Relaxed structures: Fm-3m Pb(100) on Pa-3 CuS2(100)

5 cells of Pb(100) on 2 of CuS2(100), with [031] along [011]; the film is strained by +3.8% and +3.8% in the plane and −6.2% along its normal. The learned potential PET-MAD placed the film on the substrate, for up to three pairs of terminations. DFT then relaxed up to 6 Å on each side of the interface, with the rest of the substrate held and the rest of the film rigid, and the same atoms of each slab alone.

The interface (Cu16Pb25S32), relaxed in r2SCAN+rVV10:
73
Lattice="5.7607 5.7607 0 -5.7607 5.7607 0 0 0 34.56" pbc="T T F"
S -0.616 0.732 6.52
S -2.267 3.613 6.521
S 3.494 3.613 6.521
S -0.616 6.493 6.52
Cu -0.111 2.946 7.314
Cu -2.778 5.828 7.315
Cu 2.983 5.828 7.315
Cu -0.111 8.707 7.314
S 2.281 2.369 7.587
S -5.165 5.249 7.588
S 0.596 5.249 7.588
S 2.281 8.13 7.587
S -0.605 2.273 9.495
S -2.277 5.155 9.495
S 3.484 5.155 9.495
S -0.605 8.034 9.495
Cu 2.852 2.876 9.996
Cu -5.736 5.757 9.996
Cu 0.025 5.757 9.996
Cu 2.853 8.636 9.996
S 0.588 3.47 10.619
S -3.468 6.351 10.62
S 2.293 6.351 10.62
S 0.588 9.23 10.619
S -2.292 3.467 12.371
S -0.586 6.348 12.367
S 5.151 6.339 12.377
S -2.278 9.225 12.373
Cu -0.017 2.853 12.95
Cu 2.89 5.736 12.925
Cu -0.015 8.623 12.945
Cu -2.864 5.743 12.952
S 0.626 5.14 13.471
S -3.491 8.023 13.478
S 2.264 8.022 13.488
S 0.604 10.899 13.487
S -0.601 2.261 15.368
S -2.26 5.145 15.373
S -0.648 8.031 15.446
S 3.512 5.136 15.515
Cu 2.827 2.882 15.696
Cu 0.014 5.745 15.667
Cu -5.704 5.777 15.696
Cu 2.847 8.634 15.676
S 0.658 3.506 16.448
S 2.177 6.437 16.405
S -3.502 6.418 16.455
S 0.615 9.33 16.457
Pb 0.104 1.695 18.762
Pb -1.857 6.219 18.793
Pb 2.82 8.652 18.787
Pb -0.978 9.771 18.821
Pb 1.522 5.27 18.977
Pb 2.486 2.651 20.931
Pb -4.309 5.109 20.884
Pb 0.374 7.582 20.971
Pb -0.81 3.953 21.169
Pb 3.746 6.297 21.187
Pb 0.311 1.681 23.245
Pb 1.463 5.137 23.245
Pb -1.994 6.289 23.245
Pb 2.615 8.593 23.245
Pb -0.841 9.746 23.245
Pb 2.613 2.83 25.681
Pb -0.844 3.982 25.681
Pb -4.3 5.134 25.681
Pb 3.765 6.286 25.681
Pb 0.308 7.438 25.681
Pb 0.312 1.677 27.902
Pb 1.464 5.133 27.902
Pb -1.992 6.285 27.902
Pb 2.616 8.589 27.902
Pb -0.84 9.742 27.902

The strained slab of Fm-3m Pb(100) alone (Pb25), relaxed in r2SCAN+rVV10:
25
Lattice="5.7607 5.7607 0 -5.7607 5.7607 0 0 0 22.4" pbc="T T F"
Pb 0.251 1.692 6.881
Pb 1.42 5.14 6.884
Pb -2.043 6.293 6.883
Pb 2.563 8.601 6.888
Pb -0.887 9.754 6.884
Pb 2.562 2.838 8.938
Pb -0.892 3.995 8.947
Pb -4.346 5.146 8.939
Pb 3.71 6.297 8.944
Pb 0.261 7.444 8.943
Pb 0.261 1.688 11.201
Pb 1.413 5.144 11.201
Pb -2.043 6.296 11.201
Pb 2.565 8.601 11.201
Pb -0.891 9.753 11.201
Pb 2.563 2.837 13.636
Pb -0.893 3.989 13.636
Pb -4.35 5.141 13.636
Pb 3.715 6.293 13.636
Pb 0.259 7.445 13.636
Pb 0.263 1.684 15.857
Pb 1.415 5.14 15.857
Pb -2.042 6.292 15.857
Pb 2.567 8.597 15.857
Pb -0.889 9.749 15.857
